Relaxed point defects in Fe2CoPt5 (P4/mmm)

Each is one defect in a periodic cell, named by the atoms that it adds and removes. Nearby atoms may have rearranged, and its site needn't be the most stable one. Unless it was free, the lattice is the bulk crystal's, which may come from another functional.

One Fe vacancy (Co8Fe15Pt40, net moment 80.8 μB), relaxed in r2SCAN:
63
Lattice="-7.6784 -7.6784 0 0 7.6784 7.6892 -15.3568 15.3568 15.3784" pbc="T T T"
Fe -3.839 -3.839 0
Pt -7.678 -5.767 1.848
Pt -5.759 -3.841 1.846
Pt -3.838 -1.919 1.846
Pt -1.912 0 1.848
Pt -9.598 -1.92 3.845
Pt -5.759 -1.92 3.845
Fe -7.678 0 3.845
Pt -5.759 1.92 3.845
Fe -3.839 3.839 3.845
Pt -9.598 0 5.843
Pt -7.678 1.919 5.843
Pt -5.759 3.841 5.843
Pt -3.841 5.759 5.843
Co -13.436 1.921 7.691
Co -9.599 1.921 7.688
Co -5.758 1.921 7.688
Fe -11.518 3.839 7.689
Fe -7.678 3.839 7.689
Co -9.599 5.758 7.691
Co -5.758 5.758 7.691
Co -1.921 5.758 7.688
Fe -3.839 7.678 7.689
Pt -15.357 1.919 9.536
Pt -11.516 1.919 9.535
Pt -13.438 3.841 9.535
Pt -9.598 3.838 9.535
Pt -11.519 5.759 9.535
Pt -7.678 5.759 9.536
Pt -9.598 7.678 9.536
Pt -5.759 7.678 9.536
Fe -15.357 3.867 11.534
Pt -17.271 5.764 11.534
Pt -13.442 5.764 11.534
Fe -11.546 7.678 11.534
Pt -13.442 9.593 11.534
Pt -9.598 9.598 11.534
Fe -11.518 11.518 11.534
Pt -17.268 7.678 13.53
Pt -13.445 7.678 13.53
Pt -15.357 9.59 13.53
Pt -11.519 9.598 13.532
Pt -13.438 11.516 13.532
Pt -9.598 11.519 13.532
Pt -11.516 13.438 13.532
Pt -7.678 13.445 13.53
Fe -15.357 7.678 15.361
Co -17.278 9.599 15.38
Fe -15.357 11.518 15.378
Co -13.436 13.436 15.377
Fe -15.357 15.357 15.396
Fe -11.518 15.357 15.378
Pt -19.198 9.598 17.224
Pt -17.276 11.519 17.224
Pt -15.357 13.445 17.227
Pt -13.445 15.357 17.227
Fe -19.168 15.357 19.223
Pt -17.271 17.271 19.223
Fe -15.357 19.168 19.223
Pt -21.116 15.357 21.221
Pt -19.194 17.276 21.222
Pt -17.276 19.194 21.222
Pt -15.357 21.116 21.221
